Relaxed structures from a DFT study of an adlayer of CO on Si-terminated tetragonal WSi2(112)

They can include metastable forms and reference structures, such as a clean host or a free molecule. Learned potentials proposed many of the starting structures, and made any amorphous part.

A slab (COSi60W24), relaxed in rev-vdW-DF2 with the first 48 atoms held:
86
Lattice="12.8777 0 0 -3.2607 9.6582 0 0 0 25" pbc="T T F"
Si 3.079 3.092 6
Si 9.518 3.092 6
Si -0.154 6.311 6
Si 6.285 6.311 6
Si 3.051 9.531 6
Si 9.49 9.531 6
Si 5.51 2.3 6.67
Si 11.949 2.3 6.67
Si 2.276 5.519 6.67
Si 8.715 5.519 6.67
Si -0.957 8.739 6.67
Si 5.482 8.739 6.67
W 1.479 1.485 7.322
W 7.918 1.485 7.322
W 4.685 4.705 7.322
W 11.124 4.705 7.322
W 1.451 7.924 7.322
W 7.89 7.924 7.322
Si 3.887 0.671 7.973
Si 10.326 0.671 7.973
Si 0.654 3.89 7.973
Si 7.093 3.89 7.973
Si 3.86 7.109 7.973
Si 10.299 7.109 7.973
Si 3.085 3.098 8.643
Si 9.524 3.098 8.643
Si -0.148 6.317 8.643
Si 6.29 6.317 8.643
Si 3.057 9.537 8.643
Si 9.496 9.537 8.643
W 5.493 2.283 9.294
W 11.932 2.283 9.294
W 2.26 5.503 9.294
W 8.699 5.503 9.294
W -0.973 8.722 9.294
W 5.465 8.722 9.294
Si 1.462 1.468 9.946
Si 7.901 1.468 9.946
Si 4.668 4.688 9.946
Si 11.107 4.688 9.946
Si 1.435 7.907 9.946
Si 7.874 7.907 9.946
Si 3.893 0.676 10.616
Si 10.332 0.676 10.616
Si 0.66 3.896 10.616
Si 7.099 3.896 10.616
Si 3.866 7.115 10.616
Si 10.304 7.115 10.616
W 3.083 3.076 11.304
W 9.515 3.086 11.269
W -0.157 6.319 11.272
W 6.276 6.307 11.268
W 3.032 9.531 11.282
W 9.495 9.53 11.268
Si 5.53 2.27 11.906
Si 11.949 2.293 11.882
Si 2.267 5.514 11.89
Si 8.709 5.519 11.88
Si -0.967 8.73 11.932
Si 5.469 8.752 11.891
Si 4.66 4.728 12.679
Si 11.089 4.681 12.749
Si 1.449 1.463 12.761
Si 7.898 1.487 12.81
Si 1.428 7.913 12.752
Si 7.858 7.902 12.754
W 10.306 7.121 13.146
W 10.362 0.704 13.18
W 0.681 3.931 13.186
W 7.15 3.954 13.165
W 3.897 7.128 13.172
W 3.943 0.695 13.326
Si 2.981 3.108 13.914
Si 9.496 3.099 13.884
Si -0.212 6.328 13.884
Si 6.278 6.305 13.878
Si 3.127 9.521 13.874
Si 9.441 9.545 13.882
Si 11.886 2.486 14.4
Si 5.334 2.833 14.386
Si 8.748 5.616 14.422
Si 2.147 5.801 14.407
Si 5.626 8.713 14.421
Si -1.166 8.795 14.499
C 4.089 0.546 15.338
O 4.222 0.515 16.496

A slab (COSi60W24), relaxed in rev-vdW-DF2 with the first 48 atoms held:
86
Lattice="12.8777 0 0 -3.2607 9.6582 0 0 0 25" pbc="T T F"
Si 3.079 3.092 6
Si 9.518 3.092 6
Si -0.154 6.311 6
Si 6.285 6.311 6
Si 3.051 9.531 6
Si 9.49 9.531 6
Si 5.51 2.3 6.67
Si 11.949 2.3 6.67
Si 2.276 5.519 6.67
Si 8.715 5.519 6.67
Si -0.957 8.739 6.67
Si 5.482 8.739 6.67
W 1.479 1.485 7.322
W 7.918 1.485 7.322
W 4.685 4.705 7.322
W 11.124 4.705 7.322
W 1.451 7.924 7.322
W 7.89 7.924 7.322
Si 3.887 0.671 7.973
Si 10.326 0.671 7.973
Si 0.654 3.89 7.973
Si 7.093 3.89 7.973
Si 3.86 7.109 7.973
Si 10.299 7.109 7.973
Si 3.085 3.098 8.643
Si 9.524 3.098 8.643
Si -0.148 6.317 8.643
Si 6.29 6.317 8.643
Si 3.057 9.537 8.643
Si 9.496 9.537 8.643
W 5.493 2.283 9.294
W 11.932 2.283 9.294
W 2.26 5.503 9.294
W 8.699 5.503 9.294
W -0.973 8.722 9.294
W 5.465 8.722 9.294
Si 1.462 1.468 9.946
Si 7.901 1.468 9.946
Si 4.668 4.688 9.946
Si 11.107 4.688 9.946
Si 1.435 7.907 9.946
Si 7.874 7.907 9.946
Si 3.893 0.676 10.616
Si 10.332 0.676 10.616
Si 0.66 3.896 10.616
Si 7.099 3.896 10.616
Si 3.866 7.115 10.616
Si 10.304 7.115 10.616
W 3.076 3.098 11.268
W 9.514 3.087 11.271
W -0.153 6.311 11.271
W 6.271 6.315 11.304
W 3.055 9.513 11.283
W 9.485 9.52 11.27
Si 5.514 2.294 11.888
Si 11.946 2.294 11.882
Si 2.265 5.513 11.938
Si 8.71 5.508 11.891
Si -0.957 8.735 11.882
Si 5.455 8.754 11.903
Si 11.112 4.668 12.746
Si 7.926 7.9 12.676
Si 1.459 1.451 12.762
Si 7.916 1.457 12.787
Si 4.654 4.675 12.757
Si 1.429 7.907 12.772
W 0.662 3.901 13.142
W 3.907 0.708 13.172
W 10.387 0.725 13.166
W 7.129 3.916 13.181
W 10.335 7.143 13.186
W 3.891 7.159 13.326
Si 9.531 3.034 13.888
Si 3.078 3.072 13.878
Si 6.315 6.211 13.908
Si -0.149 6.291 13.882
Si 9.506 9.505 13.885
Si 3.046 9.572 13.877
Si -0.724 2.239 14.419
Si 5.584 2.335 14.42
Si 9.016 5.368 14.402
Si 6.026 8.559 14.38
Si -0.835 8.739 14.405
Si 2.233 5.382 14.52
C 3.816 7.212 15.35
O 3.842 7.31 16.511

A slab (COSi60W24), relaxed in rev-vdW-DF2 with the first 48 atoms held:
86
Lattice="12.8777 0 0 -3.2607 9.6582 0 0 0 25" pbc="T T F"
Si 3.079 3.092 6
Si 9.518 3.092 6
Si -0.154 6.311 6
Si 6.285 6.311 6
Si 3.051 9.531 6
Si 9.49 9.531 6
Si 5.51 2.3 6.67
Si 11.949 2.3 6.67
Si 2.276 5.519 6.67
Si 8.715 5.519 6.67
Si -0.957 8.739 6.67
Si 5.482 8.739 6.67
W 1.479 1.485 7.322
W 7.918 1.485 7.322
W 4.685 4.705 7.322
W 11.124 4.705 7.322
W 1.451 7.924 7.322
W 7.89 7.924 7.322
Si 3.887 0.671 7.973
Si 10.326 0.671 7.973
Si 0.654 3.89 7.973
Si 7.093 3.89 7.973
Si 3.86 7.109 7.973
Si 10.299 7.109 7.973
Si 3.085 3.098 8.643
Si 9.524 3.098 8.643
Si -0.148 6.317 8.643
Si 6.29 6.317 8.643
Si 3.057 9.537 8.643
Si 9.496 9.537 8.643
W 5.493 2.283 9.294
W 11.932 2.283 9.294
W 2.26 5.503 9.294
W 8.699 5.503 9.294
W -0.973 8.722 9.294
W 5.465 8.722 9.294
Si 1.462 1.468 9.946
Si 7.901 1.468 9.946
Si 4.668 4.688 9.946
Si 11.107 4.688 9.946
Si 1.435 7.907 9.946
Si 7.874 7.907 9.946
Si 3.893 0.676 10.616
Si 10.332 0.676 10.616
Si 0.66 3.896 10.616
Si 7.099 3.896 10.616
Si 3.866 7.115 10.616
Si 10.304 7.115 10.616
W 3.077 3.083 11.27
W 9.518 3.08 11.304
W -0.161 6.308 11.282
W 6.278 6.312 11.268
W 3.05 9.531 11.272
W 9.49 9.532 11.297
Si 5.509 2.291 11.881
Si 11.935 2.319 11.895
Si 2.271 5.518 11.873
Si 8.719 5.514 11.889
Si -0.958 8.726 11.883
Si 5.455 8.728 11.879
Si 1.508 1.453 12.65
Si 7.886 1.482 12.749
Si 4.641 4.675 12.747
Si 7.861 7.925 12.715
Si 11.124 4.685 12.787
Si 1.431 7.894 12.762
W 3.923 0.704 13.185
W 10.379 0.711 13.241
W 0.7 3.906 13.183
W 7.092 3.936 13.176
W 3.885 7.129 13.171
W 10.324 7.15 13.182
Si 3.045 3.065 13.888
Si 9.399 3.294 13.929
Si -0.159 6.272 13.9
Si 6.244 6.31 13.871
Si 3.046 9.534 13.88
Si 9.493 9.472 13.924
Si 5.444 2.476 14.405
Si 2.356 5.542 14.38
Si 8.584 5.785 14.423
Si -0.806 8.688 14.392
Si 5.484 8.778 14.386
Si -0.391 2.104 14.545
C 10.419 2.013 14.833
O 11.303 2.233 15.841

A slab (COSi60W24), relaxed in rev-vdW-DF2 with the first 48 atoms held:
86
Lattice="12.8777 0 0 -3.2607 9.6582 0 0 0 25" pbc="T T F"
Si 3.079 3.092 6
Si 9.518 3.092 6
Si -0.154 6.311 6
Si 6.285 6.311 6
Si 3.051 9.531 6
Si 9.49 9.531 6
Si 5.51 2.3 6.67
Si 11.949 2.3 6.67
Si 2.276 5.519 6.67
Si 8.715 5.519 6.67
Si -0.957 8.739 6.67
Si 5.482 8.739 6.67
W 1.479 1.485 7.322
W 7.918 1.485 7.322
W 4.685 4.705 7.322
W 11.124 4.705 7.322
W 1.451 7.924 7.322
W 7.89 7.924 7.322
Si 3.887 0.671 7.973
Si 10.326 0.671 7.973
Si 0.654 3.89 7.973
Si 7.093 3.89 7.973
Si 3.86 7.109 7.973
Si 10.299 7.109 7.973
Si 3.085 3.098 8.643
Si 9.524 3.098 8.643
Si -0.148 6.317 8.643
Si 6.29 6.317 8.643
Si 3.057 9.537 8.643
Si 9.496 9.537 8.643
W 5.493 2.283 9.294
W 11.932 2.283 9.294
W 2.26 5.503 9.294
W 8.699 5.503 9.294
W -0.973 8.722 9.294
W 5.465 8.722 9.294
Si 1.462 1.468 9.946
Si 7.901 1.468 9.946
Si 4.668 4.688 9.946
Si 11.107 4.688 9.946
Si 1.435 7.907 9.946
Si 7.874 7.907 9.946
Si 3.893 0.676 10.616
Si 10.332 0.676 10.616
Si 0.66 3.896 10.616
Si 7.099 3.896 10.616
Si 3.866 7.115 10.616
Si 10.304 7.115 10.616
W 3.075 3.093 11.273
W 9.516 3.09 11.271
W -0.165 6.31 11.304
W 6.28 6.307 11.268
W 3.049 9.525 11.284
W 9.489 9.525 11.294
Si 5.511 2.298 11.873
Si 11.93 2.305 11.882
Si 2.267 5.527 11.893
Si 8.702 5.494 11.88
Si -0.939 8.723 11.892
Si 5.482 8.728 11.879
Si 1.449 1.494 12.639
Si 4.667 4.677 12.725
Si 11.104 4.687 12.748
Si 7.87 7.909 12.747
Si 7.895 1.464 12.766
Si 1.428 7.928 12.784
W 3.904 0.719 13.183
W 10.373 0.699 13.195
W 0.698 3.889 13.178
W 7.111 3.913 13.17
W 3.895 7.139 13.177
W 10.345 7.161 13.237
Si 3.059 3.05 13.885
Si 9.502 3.133 13.882
Si 0.051 6.192 13.936
Si 6.237 6.315 13.882
Si 3.012 9.52 13.898
Si 9.442 9.525 13.92
Si 5.553 2.365 14.377
Si 11.974 2.374 14.399
Si 2.545 5.395 14.428
Si 8.591 5.706 14.382
Si 5.431 8.893 14.391
Si -1.14 9.261 14.542
C -1.232 7.197 14.836
O -1.027 8.088 15.846

A slab (C4O4Si60W24), relaxed in rev-vdW-DF2 with the first 48 atoms held:
92
Lattice="12.8777 0 0 -3.2607 9.6582 0 0 0 25" pbc="T T F"
Si 3.079 3.092 6
Si 9.518 3.092 6
Si -0.154 6.311 6
Si 6.285 6.311 6
Si 3.051 9.531 6
Si 9.49 9.531 6
Si 5.51 2.3 6.67
Si 11.949 2.3 6.67
Si 2.276 5.519 6.67
Si 8.715 5.519 6.67
Si -0.957 8.739 6.67
Si 5.482 8.739 6.67
W 1.479 1.485 7.322
W 7.918 1.485 7.322
W 4.685 4.705 7.322
W 11.124 4.705 7.322
W 1.451 7.924 7.322
W 7.89 7.924 7.322
Si 3.887 0.671 7.973
Si 10.326 0.671 7.973
Si 0.654 3.89 7.973
Si 7.093 3.89 7.973
Si 3.86 7.109 7.973
Si 10.299 7.109 7.973
Si 3.085 3.098 8.643
Si 9.524 3.098 8.643
Si -0.148 6.317 8.643
Si 6.29 6.317 8.643
Si 3.057 9.537 8.643
Si 9.496 9.537 8.643
W 5.493 2.283 9.294
W 11.932 2.283 9.294
W 2.26 5.503 9.294
W 8.699 5.503 9.294
W -0.973 8.722 9.294
W 5.465 8.722 9.294
Si 1.462 1.468 9.946
Si 7.901 1.468 9.946
Si 4.668 4.688 9.946
Si 11.107 4.688 9.946
Si 1.435 7.907 9.946
Si 7.874 7.907 9.946
Si 3.893 0.676 10.616
Si 10.332 0.676 10.616
Si 0.66 3.896 10.616
Si 7.099 3.896 10.616
Si 3.866 7.115 10.616
Si 10.304 7.115 10.616
W -0.175 6.292 11.295
W 6.264 6.292 11.295
W 3.063 9.501 11.281
W 9.502 9.501 11.281
W 3.063 3.12 11.373
W 9.502 3.12 11.373
Si 2.208 5.58 11.841
Si 8.647 5.58 11.841
Si 5.521 2.249 12.03
Si 11.96 2.249 12.029
Si -0.962 8.72 11.956
Si 5.477 8.721 11.956
Si 4.817 4.636 12.578
Si 11.256 4.636 12.578
Si 1.467 1.432 12.701
Si 7.906 1.432 12.701
Si 1.444 7.908 12.745
Si 7.883 7.908 12.745
W 3.935 0.649 13.132
W 10.374 0.649 13.133
W 0.685 3.939 13.318
W 7.124 3.939 13.318
W 3.883 7.156 13.291
W 10.322 7.156 13.291
Si 3.059 9.544 13.843
Si 9.498 9.544 13.843
Si -0.164 6.317 13.876
Si 6.275 6.317 13.876
Si 3.008 2.708 14.105
Si 9.447 2.708 14.104
Si 2.922 4.974 14.054
Si 9.36 4.975 14.054
Si -0.34 8.577 14.689
Si 6.097 8.578 14.687
Si 5.633 1.986 14.799
Si 12.073 1.986 14.799
C 0.562 4.117 15.329
C 7.001 4.116 15.329
C 3.512 7.286 15.275
C 9.952 7.287 15.275
O 3.278 7.341 16.413
O 9.718 7.341 16.414
O 0.587 4.311 16.478
O 7.026 4.31 16.478

A slab (C4O4Si60W24), relaxed in rev-vdW-DF2 with the first 48 atoms held:
92
Lattice="12.8777 0 0 -3.2607 9.6582 0 0 0 25" pbc="T T F"
Si 3.079 3.092 6
Si 9.518 3.092 6
Si -0.154 6.311 6
Si 6.285 6.311 6
Si 3.051 9.531 6
Si 9.49 9.531 6
Si 5.51 2.3 6.67
Si 11.949 2.3 6.67
Si 2.276 5.519 6.67
Si 8.715 5.519 6.67
Si -0.957 8.739 6.67
Si 5.482 8.739 6.67
W 1.479 1.485 7.322
W 7.918 1.485 7.322
W 4.685 4.705 7.322
W 11.124 4.705 7.322
W 1.451 7.924 7.322
W 7.89 7.924 7.322
Si 3.887 0.671 7.973
Si 10.326 0.671 7.973
Si 0.654 3.89 7.973
Si 7.093 3.89 7.973
Si 3.86 7.109 7.973
Si 10.299 7.109 7.973
Si 3.085 3.098 8.643
Si 9.524 3.098 8.643
Si -0.148 6.317 8.643
Si 6.29 6.317 8.643
Si 3.057 9.537 8.643
Si 9.496 9.537 8.643
W 5.493 2.283 9.294
W 11.932 2.283 9.294
W 2.26 5.503 9.294
W 8.699 5.503 9.294
W -0.973 8.722 9.294
W 5.465 8.722 9.294
Si 1.462 1.468 9.946
Si 7.901 1.468 9.946
Si 4.668 4.688 9.946
Si 11.107 4.688 9.946
Si 1.435 7.907 9.946
Si 7.874 7.907 9.946
Si 3.893 0.676 10.616
Si 10.332 0.676 10.616
Si 0.66 3.896 10.616
Si 7.099 3.896 10.616
Si 3.866 7.115 10.616
Si 10.304 7.115 10.616
W 3.07 3.057 11.298
W 9.518 3.103 11.261
W -0.163 6.315 11.286
W 6.271 6.31 11.281
W 3.017 9.527 11.332
W 9.511 9.515 11.372
Si -0.928 8.67 11.834
Si 5.517 2.287 11.94
Si 5.453 8.743 11.935
Si 11.913 2.312 12.004
Si 2.254 5.493 12.036
Si 8.713 5.513 11.963
Si 1.469 7.925 12.546
Si 1.426 1.604 12.611
Si 4.685 4.723 12.656
Si 7.853 7.901 12.679
Si 7.898 1.517 12.755
Si 11.07 4.663 12.769
W 7.117 3.947 13.144
W 10.314 0.722 13.16
W 0.664 3.927 13.281
W 3.886 7.137 13.27
W 10.344 7.101 13.321
W 3.941 0.701 13.382
Si -0.08 6.325 13.825
Si 9.448 3.086 13.876
Si 3.053 3.204 13.851
Si 6.347 6.364 13.861
Si 3.167 9.605 13.949
Si -1.478 9.325 14.084
Si 9.142 9.441 14.081
Si 5.401 2.826 14.526
Si 5.604 8.81 14.515
Si 11.673 2.497 14.684
Si 8.619 5.414 14.682
Si 1.525 7.912 14.939
C 3.811 6.214 15.062
C 0.859 4.237 15.273
C -2.29 6.96 15.324
C 3.68 0.957 15.374
O 3.825 5.708 16.11
O 0.984 4.423 16.412
O 3.494 1.09 16.516
O -2.08 6.979 16.469

A slab (C4O4Si60W24), relaxed in rev-vdW-DF2 with the first 48 atoms held:
92
Lattice="12.8777 0 0 -3.2607 9.6582 0 0 0 25" pbc="T T F"
Si 3.079 3.092 6
Si 9.518 3.092 6
Si -0.154 6.311 6
Si 6.285 6.311 6
Si 3.051 9.531 6
Si 9.49 9.531 6
Si 5.51 2.3 6.67
Si 11.949 2.3 6.67
Si 2.276 5.519 6.67
Si 8.715 5.519 6.67
Si -0.957 8.739 6.67
Si 5.482 8.739 6.67
W 1.479 1.485 7.322
W 7.918 1.485 7.322
W 4.685 4.705 7.322
W 11.124 4.705 7.322
W 1.451 7.924 7.322
W 7.89 7.924 7.322
Si 3.887 0.671 7.973
Si 10.326 0.671 7.973
Si 0.654 3.89 7.973
Si 7.093 3.89 7.973
Si 3.86 7.109 7.973
Si 10.299 7.109 7.973
Si 3.085 3.098 8.643
Si 9.524 3.098 8.643
Si -0.148 6.317 8.643
Si 6.29 6.317 8.643
Si 3.057 9.537 8.643
Si 9.496 9.537 8.643
W 5.493 2.283 9.294
W 11.932 2.283 9.294
W 2.26 5.503 9.294
W 8.699 5.503 9.294
W -0.973 8.722 9.294
W 5.465 8.722 9.294
Si 1.462 1.468 9.946
Si 7.901 1.468 9.946
Si 4.668 4.688 9.946
Si 11.107 4.688 9.946
Si 1.435 7.907 9.946
Si 7.874 7.907 9.946
Si 3.893 0.676 10.616
Si 10.332 0.676 10.616
Si 0.66 3.896 10.616
Si 7.099 3.896 10.616
Si 3.866 7.115 10.616
Si 10.304 7.115 10.616
W 3.039 3.084 11.295
W -0.153 6.294 11.278
W 6.278 6.318 11.305
W 3.053 9.544 11.303
W 9.478 9.517 11.263
W 9.532 3.074 11.404
Si 12.028 2.2 11.842
Si 2.234 5.532 11.912
Si 8.699 5.503 11.944
Si 5.455 8.734 11.917
Si 5.468 2.278 12.038
Si -0.949 8.743 11.977
Si 7.861 1.51 12.621
Si 4.654 4.716 12.63
Si 11.098 4.855 12.566
Si 7.906 7.912 12.657
Si 1.472 1.462 12.793
Si 1.403 7.866 12.809
W 7.075 3.991 13.223
W 10.308 7.138 13.15
W 3.868 7.162 13.168
W 10.376 0.623 13.314
W 3.903 0.679 13.282
W 0.677 3.91 13.317
Si 3.209 3.06 13.842
Si 9.647 9.502 13.836
Si -0.164 6.3 13.911
Si 6.278 6.319 13.879
Si 3.024 9.498 13.872
Si 11.289 2.941 14.002
Si 9.039 2.971 14.367
Si 2.722 5.376 14.468
Si 8.664 5.856 14.51
Si 5.594 8.524 14.496
Si -0.897 8.525 14.684
C 6.209 3.664 15.016
C 11.037 0.415 15.203
C 0.837 3.187 15.187
C 4.193 0.847 15.281
Si 8.075 0.933 15.268
O 5.778 3.545 16.087
O 0.923 2.771 16.271
O 11.245 0.341 16.356
O 4.362 0.955 16.425

A slab (C6O6Si60W24), relaxed in rev-vdW-DF2 with the first 48 atoms held:
96
Lattice="12.8777 0 0 -3.2607 9.6582 0 0 0 25" pbc="T T F"
Si 3.079 3.092 6
Si 9.518 3.092 6
Si -0.154 6.311 6
Si 6.285 6.311 6
Si 3.051 9.531 6
Si 9.49 9.531 6
Si 5.51 2.3 6.67
Si 11.949 2.3 6.67
Si 2.276 5.519 6.67
Si 8.715 5.519 6.67
Si -0.957 8.739 6.67
Si 5.482 8.739 6.67
W 1.479 1.485 7.322
W 7.918 1.485 7.322
W 4.685 4.705 7.322
W 11.124 4.705 7.322
W 1.451 7.924 7.322
W 7.89 7.924 7.322
Si 3.887 0.671 7.973
Si 10.326 0.671 7.973
Si 0.654 3.89 7.973
Si 7.093 3.89 7.973
Si 3.86 7.109 7.973
Si 10.299 7.109 7.973
Si 3.085 3.098 8.643
Si 9.524 3.098 8.643
Si -0.148 6.317 8.643
Si 6.29 6.317 8.643
Si 3.057 9.537 8.643
Si 9.496 9.537 8.643
W 5.493 2.283 9.294
W 11.932 2.283 9.294
W 2.26 5.503 9.294
W 8.699 5.503 9.294
W -0.973 8.722 9.294
W 5.465 8.722 9.294
Si 1.462 1.468 9.946
Si 7.901 1.468 9.946
Si 4.668 4.688 9.946
Si 11.107 4.688 9.946
Si 1.435 7.907 9.946
Si 7.874 7.907 9.946
Si 3.893 0.676 10.616
Si 10.332 0.676 10.616
Si 0.66 3.896 10.616
Si 7.099 3.896 10.616
Si 3.866 7.115 10.616
Si 10.304 7.115 10.616
W 3.077 3.077 11.28
W 9.52 3.08 11.329
W -0.176 6.317 11.347
W 6.274 6.31 11.293
W 3.029 9.525 11.309
W 9.495 9.512 11.3
Si -1.01 8.799 11.848
Si 8.703 5.492 11.933
Si 5.495 2.266 11.998
Si 11.953 2.285 12.021
Si 2.25 5.481 12.08
Si 5.448 8.699 12.09
Si 4.712 4.685 12.428
Si 7.934 1.513 12.57
Si 1.547 7.871 12.596
Si 7.916 7.952 12.675
Si 1.456 1.425 12.827
Si 11.091 4.673 12.761
W 10.354 0.677 13.159
W 7.077 3.956 13.19
W 3.947 0.682 13.281
W 0.696 3.861 13.263
W 3.885 7.081 13.299
W 10.312 7.144 13.321
Si 3.122 3.069 13.8
Si 6.333 6.454 13.88
Si 3.168 9.614 13.881
Si 9.471 9.591 13.929
Si 9.517 3.07 14.047
Si -0.143 6.06 13.957
Si -0.373 8.322 14.154
Si 8.524 5.619 14.524
Si 11.891 2.243 14.753
Si 4.558 4.772 14.767
Si 7.575 1.922 15.032
C 6.731 9.539 14.981
C 3 7.273 15.102
C 4.208 1.032 15.249
C 1.162 3.865 15.227
C 10.36 7.196 15.338
Si 6.511 3.946 15.758
O 6.576 9.095 16.043
O 2.491 7.339 16.149
O 4.33 1.215 16.392
O 1.406 3.924 16.364
C 7.852 5.367 16.364
O -2.413 7.263 16.495
O 8.119 5.767 17.45

A slab (C6O6Si60W24), relaxed in rev-vdW-DF2 with the first 48 atoms held:
96
Lattice="12.8777 0 0 -3.2607 9.6582 0 0 0 25" pbc="T T F"
Si 3.079 3.092 6
Si 9.518 3.092 6
Si -0.154 6.311 6
Si 6.285 6.311 6
Si 3.051 9.531 6
Si 9.49 9.531 6
Si 5.51 2.3 6.67
Si 11.949 2.3 6.67
Si 2.276 5.519 6.67
Si 8.715 5.519 6.67
Si -0.957 8.739 6.67
Si 5.482 8.739 6.67
W 1.479 1.485 7.322
W 7.918 1.485 7.322
W 4.685 4.705 7.322
W 11.124 4.705 7.322
W 1.451 7.924 7.322
W 7.89 7.924 7.322
Si 3.887 0.671 7.973
Si 10.326 0.671 7.973
Si 0.654 3.89 7.973
Si 7.093 3.89 7.973
Si 3.86 7.109 7.973
Si 10.299 7.109 7.973
Si 3.085 3.098 8.643
Si 9.524 3.098 8.643
Si -0.148 6.317 8.643
Si 6.29 6.317 8.643
Si 3.057 9.537 8.643
Si 9.496 9.537 8.643
W 5.493 2.283 9.294
W 11.932 2.283 9.294
W 2.26 5.503 9.294
W 8.699 5.503 9.294
W -0.973 8.722 9.294
W 5.465 8.722 9.294
Si 1.462 1.468 9.946
Si 7.901 1.468 9.946
Si 4.668 4.688 9.946
Si 11.107 4.688 9.946
Si 1.435 7.907 9.946
Si 7.874 7.907 9.946
Si 3.893 0.676 10.616
Si 10.332 0.676 10.616
Si 0.66 3.896 10.616
Si 7.099 3.896 10.616
Si 3.866 7.115 10.616
Si 10.304 7.115 10.616
W 3.068 3.078 11.284
W 9.529 3.055 11.295
W -0.176 6.323 11.304
W 6.261 6.325 11.341
W 3.047 9.513 11.271
W 9.482 9.515 11.301
Si 5.46 8.742 11.88
Si 5.48 2.283 11.982
Si 11.943 2.302 12.045
Si 8.721 5.482 11.991
Si -0.973 8.72 11.966
Si 2.256 5.499 12.069
Si 7.889 1.499 12.522
Si 1.479 1.523 12.629
Si 4.668 4.696 12.589
Si 11.128 4.697 12.726
Si 1.443 7.92 12.691
Si 7.91 7.893 12.651
W 7.136 3.89 13.145
W 0.679 3.923 13.21
W 3.913 0.726 13.261
W 10.327 0.66 13.342
W 10.286 7.14 13.284
W 3.889 7.191 13.264
Si 3.114 9.582 13.816
Si 9.55 9.598 13.81
Si 9.564 3.07 13.863
Si 3.054 3.196 13.938
Si -0.13 6.227 13.906
Si 6.289 6.165 13.959
Si 5.808 8.443 14.443
Si -0.583 8.464 14.559
Si 8.903 5.206 14.661
Si 7.762 1.658 14.941
Si 5.168 4.111 14.936
C 4.558 0.976 15.138
C 0.055 3.709 15.136
C 3.074 6.786 15.069
C 10.929 0.932 15.245
Si 1.763 0.964 15.203
C 9.806 7.447 15.225
O 2.616 6.603 16.118
O -0.306 3.653 16.235
O 4.825 1.092 16.275
O 9.54 7.715 16.334
C 5.774 8.156 16.292
O 11.17 1.049 16.378
O 5.714 7.939 17.416

A slab (C6O6Si60W24), relaxed in rev-vdW-DF2 with the first 48 atoms held:
96
Lattice="12.8777 0 0 -3.2607 9.6582 0 0 0 25" pbc="T T F"
Si 3.079 3.092 6
Si 9.518 3.092 6
Si -0.154 6.311 6
Si 6.285 6.311 6
Si 3.051 9.531 6
Si 9.49 9.531 6
Si 5.51 2.3 6.67
Si 11.949 2.3 6.67
Si 2.276 5.519 6.67
Si 8.715 5.519 6.67
Si -0.957 8.739 6.67
Si 5.482 8.739 6.67
W 1.479 1.485 7.322
W 7.918 1.485 7.322
W 4.685 4.705 7.322
W 11.124 4.705 7.322
W 1.451 7.924 7.322
W 7.89 7.924 7.322
Si 3.887 0.671 7.973
Si 10.326 0.671 7.973
Si 0.654 3.89 7.973
Si 7.093 3.89 7.973
Si 3.86 7.109 7.973
Si 10.299 7.109 7.973
Si 3.085 3.098 8.643
Si 9.524 3.098 8.643
Si -0.148 6.317 8.643
Si 6.29 6.317 8.643
Si 3.057 9.537 8.643
Si 9.496 9.537 8.643
W 5.493 2.283 9.294
W 11.932 2.283 9.294
W 2.26 5.503 9.294
W 8.699 5.503 9.294
W -0.973 8.722 9.294
W 5.465 8.722 9.294
Si 1.462 1.468 9.946
Si 7.901 1.468 9.946
Si 4.668 4.688 9.946
Si 11.107 4.688 9.946
Si 1.435 7.907 9.946
Si 7.874 7.907 9.946
Si 3.893 0.676 10.616
Si 10.332 0.676 10.616
Si 0.66 3.896 10.616
Si 7.099 3.896 10.616
Si 3.866 7.115 10.616
Si 10.304 7.115 10.616
W 3.088 3.087 11.255
W 9.527 3.088 11.257
W -0.171 6.31 11.328
W 6.268 6.309 11.328
W 3.042 9.523 11.287
W 9.482 9.523 11.288
Si 5.514 2.31 11.897
Si 11.952 2.311 11.898
Si 2.277 5.519 11.897
Si 8.716 5.52 11.897
Si -0.981 8.737 12.057
Si 5.457 8.738 12.058
Si 4.65 4.677 12.71
Si 11.089 4.676 12.707
Si 1.419 7.959 12.733
Si 7.857 7.957 12.735
Si 1.493 1.487 12.762
Si 7.931 1.487 12.768
W 0.699 3.91 13.113
W 7.136 3.91 13.115
W 3.934 0.742 13.199
W 10.375 0.742 13.199
W 3.833 7.138 13.284
W 10.273 7.138 13.284
Si 3.077 3.139 13.88
Si 9.517 3.138 13.883
Si 3.113 9.561 13.871
Si 9.551 9.555 13.87
Si -0.254 6.289 13.997
Si 6.187 6.294 13.999
Si 2.075 5.661 14.448
Si 8.522 5.652 14.447
Si -0.745 2.233 14.464
Si 5.671 2.252 14.464
C 3.383 0.108 15.033
C 9.835 0.102 15.035
C -2.431 7.41 15.283
C 4.001 7.42 15.282
Si -0.341 4.315 15.501
Si 6.108 4.325 15.503
O -0.153 9.438 16.109
O 6.306 9.426 16.11
C 1.508 4.894 16.196
C 7.954 4.907 16.202
O -2.38 7.515 16.439
O 4.048 7.531 16.438
O 2.053 4.62 17.214
O 8.492 4.646 17.226
